Relaxed structures: SrLi2SiTe4

Biaxial strain was applied to SrLi2SiTe4 in the (001) plane. Positive strain is tensile. Indices refer to the conventional cell of the ordered crystal (I-42m). The atoms and the rest of the lattice relaxed, so that the only stress is the imposed one.

SrLi2SiTe4 (I-42m), relaxed in HSE06 (our DFT code):
{"group": "I-42m", "cell": {"a": 7.454, "c": 8.641}, "sites": [["Li", "4d", 0, 0.5, 0.25], ["Si", "2b", 0, 0, 0.5], ["Sr", "2a", 0, 0, 0], ["Te", "8i", 0.1952, 0.1952, 0.6655]]}

SrLi2SiTe4 (I-42m), relaxed in PBEsol+D3(BJ) (Quantum ESPRESSO):
{"group": "I-42m", "cell": {"a": 7.319, "c": 8.116}, "sites": [["Li", "4d", 0, 0.5, 0.25], ["Si", "2b", 0, 0, 0.5], ["Sr", "2a", 0, 0, 0], ["Te", "8i", 0.2011, 0.2011, 0.6715]]}

SrLi2SiTe4 (I-42m), +0.8% biaxial strain in the (001) plane, relaxed in HSE06 (our DFT code):
{"group": "I-42m", "cell": {"a": 7.513, "c": 8.561}, "sites": [["Li", "4d", 0, 0.5, 0.25], ["Si", "2b", 0, 0, 0.5], ["Sr", "2a", 0, 0, 0], ["Te", "8i", 0.1942, 0.1942, 0.6668]]}

SrLi2SiTe4 (I-42m), +0.8% biaxial strain in the (001) plane, relaxed in PBEsol (our DFT code):
{"group": "I-42m", "cell": {"a": 7.484, "c": 8.315}, "sites": [["Li", "4d", 0, 0.5, 0.25], ["Si", "2b", 0, 0, 0.5], ["Sr", "2a", 0, 0, 0], ["Te", "8i", 0.1966, 0.1966, 0.6702]]}

SrLi2SiTe4 (I-42m), +0.8% biaxial strain in the (001) plane, relaxed in r2SCAN (our DFT code):
{"group": "I-42m", "cell": {"a": 7.545, "c": 8.568}, "sites": [["Li", "4d", 0, 0.5, 0.25], ["Si", "2b", 0, 0, 0.5], ["Sr", "2a", 0, 0, 0], ["Te", "8i", 0.1945, 0.1945, 0.6664]]}

SrLi2SiTe4 (I-42m), +0.8% biaxial strain in the (001) plane, relaxed in PBEsol+D3(BJ) (Quantum ESPRESSO):
{"group": "I-42m", "cell": {"a": 7.378, "c": 8.055}, "sites": [["Li", "4d", 0, 0.5, 0.25], ["Si", "2b", 0, 0, 0.5], ["Sr", "2a", 0, 0, 0], ["Te", "8i", 0.2002, 0.2002, 0.6722]]}

SrLi2SiTe4 (I-42m), +1.6% biaxial strain in the (001) plane, relaxed in HSE06 (our DFT code):
{"group": "I-42m", "cell": {"a": 7.573, "c": 8.49}, "sites": [["Li", "4d", 0, 0.5, 0.25], ["Si", "2b", 0, 0, 0.5], ["Sr", "2a", 0, 0, 0], ["Te", "8i", 0.1931, 0.1931, 0.668]]}

SrLi2SiTe4 (I-42m), +1.6% biaxial strain in the (001) plane, relaxed in PBEsol (our DFT code):
{"group": "I-42m", "cell": {"a": 7.544, "c": 8.253}, "sites": [["Li", "4d", 0, 0.5, 0.25], ["Si", "2b", 0, 0, 0.5], ["Sr", "2a", 0, 0, 0], ["Te", "8i", 0.1956, 0.1956, 0.6712]]}

SrLi2SiTe4 (I-42m), +1.6% biaxial strain in the (001) plane, relaxed in r2SCAN (our DFT code):
{"group": "I-42m", "cell": {"a": 7.605, "c": 8.498}, "sites": [["Li", "4d", 0, 0.5, 0.25], ["Si", "2b", 0, 0, 0.5], ["Sr", "2a", 0, 0, 0], ["Te", "8i", 0.1935, 0.1935, 0.6676]]}

SrLi2SiTe4 (I-42m), +1.6% biaxial strain in the (001) plane, relaxed in PBEsol+D3(BJ) (Quantum ESPRESSO):
{"group": "I-42m", "cell": {"a": 7.436, "c": 7.999}, "sites": [["Li", "4d", 0, 0.5, 0.25], ["Si", "2b", 0, 0, 0.5], ["Sr", "2a", 0, 0, 0], ["Te", "8i", 0.1994, 0.1994, 0.673]]}

SrLi2SiTe4 (I-42m), +2.4% biaxial strain in the (001) plane, relaxed in HSE06 (our DFT code):
{"group": "I-42m", "cell": {"a": 7.633, "c": 8.426}, "sites": [["Li", "4d", 0, 0.5, 0.25], ["Si", "2b", 0, 0, 0.5], ["Sr", "2a", 0, 0, 0], ["Te", "8i", 0.192, 0.192, 0.6691]]}

SrLi2SiTe4 (I-42m), +2.4% biaxial strain in the (001) plane, relaxed in PBEsol (our DFT code):
{"group": "I-42m", "cell": {"a": 7.603, "c": 8.196}, "sites": [["Li", "4d", 0, 0.5, 0.25], ["Si", "2b", 0, 0, 0.5], ["Sr", "2a", 0, 0, 0], ["Te", "8i", 0.1946, 0.1946, 0.6721]]}

SrLi2SiTe4 (I-42m), +2.4% biaxial strain in the (001) plane, relaxed in r2SCAN (our DFT code):
{"group": "I-42m", "cell": {"a": 7.665, "c": 8.436}, "sites": [["Li", "4d", 0, 0.5, 0.25], ["Si", "2b", 0, 0, 0.5], ["Sr", "2a", 0, 0, 0], ["Te", "8i", 0.1924, 0.1924, 0.6687]]}

SrLi2SiTe4 (I-42m), +2.4% biaxial strain in the (001) plane, relaxed in PBEsol+D3(BJ) (Quantum ESPRESSO):
{"group": "I-42m", "cell": {"a": 7.495, "c": 7.949}, "sites": [["Li", "4d", 0, 0.5, 0.25], ["Si", "2b", 0, 0, 0.5], ["Sr", "2a", 0, 0, 0], ["Te", "8i", 0.1985, 0.1985, 0.6737]]}

SrLi2SiTe4 (I-42m), +2.4% biaxial strain in the (001) plane, other dimensions held, relaxed in HSE06 (our DFT code):
{"group": "I-42m", "cell": {"a": 7.633, "c": 8.641}, "sites": [["Li", "4d", 0, 0.5, 0.25], ["Si", "2b", 0, 0, 0.5], ["Sr", "2a", 0, 0, 0], ["Te", "8i", 0.1913, 0.1913, 0.6671]]}

SrLi2SiTe4 (I-42m), +2.4% biaxial strain in the (001) plane, other dimensions held, relaxed in PBEsol (our DFT code):
{"group": "I-42m", "cell": {"a": 7.603, "c": 8.385}, "sites": [["Li", "4d", 0, 0.5, 0.25], ["Si", "2b", 0, 0, 0.5], ["Sr", "2a", 0, 0, 0], ["Te", "8i", 0.1937, 0.1937, 0.6706]]}

SrLi2SiTe4 (I-42m), +2.4% biaxial strain in the (001) plane, other dimensions held, relaxed in r2SCAN (our DFT code):
{"group": "I-42m", "cell": {"a": 7.665, "c": 8.646}, "sites": [["Li", "4d", 0, 0.5, 0.25], ["Si", "2b", 0, 0, 0.5], ["Sr", "2a", 0, 0, 0], ["Te", "8i", 0.1918, 0.1918, 0.6667]]}

SrLi2SiTe4 (I-42m), +2.4% biaxial strain in the (001) plane, other dimensions held, relaxed in PBEsol+D3(BJ) (Quantum ESPRESSO):
{"group": "I-42m", "cell": {"a": 7.495, "c": 8.116}, "sites": [["Li", "4d", 0, 0.5, 0.25], ["Si", "2b", 0, 0, 0.5], ["Sr", "2a", 0, 0, 0], ["Te", "8i", 0.1976, 0.1976, 0.6725]]}
